Relaxed crystal structures

ZrTe5 (Cmcm), relaxed in optB86b-vdW:
{"group": "Cmcm", "cell": {"a": 4.004, "b": 14.61, "c": 13.724}, "sites": [["Zr", "4c", 0, 0.1847, 0.25], ["Te", "4c", 0, 0.8378, 0.25], ["Te", "8f", 0, 0.2916, 0.0654], ["Te", "8f", 0, 0.4298, 0.6481]]}

Ba4O3 (Pm-3m), relaxed in optB86b-vdW:
{"group": "Pm-3m", "cell": {"a": 5.538}, "sites": [["Ba", "1a", 0, 0, 0], ["Ba", "3c", 0, 0.5, 0.5], ["O", "3d", 0.5, 0, 0]]}

Ba8O7 (Fm-3m), relaxed in optB86b-vdW:
{"group": "Fm-3m", "cell": {"a": 11.05}, "sites": [["Ba", "24e", 0.2558, 0, 0], ["Ba", "8c", 0.25, 0.25, 0.25], ["O", "4b", 0.5, 0.5, 0.5], ["O", "24d", 0, 0.25, 0.25]]}
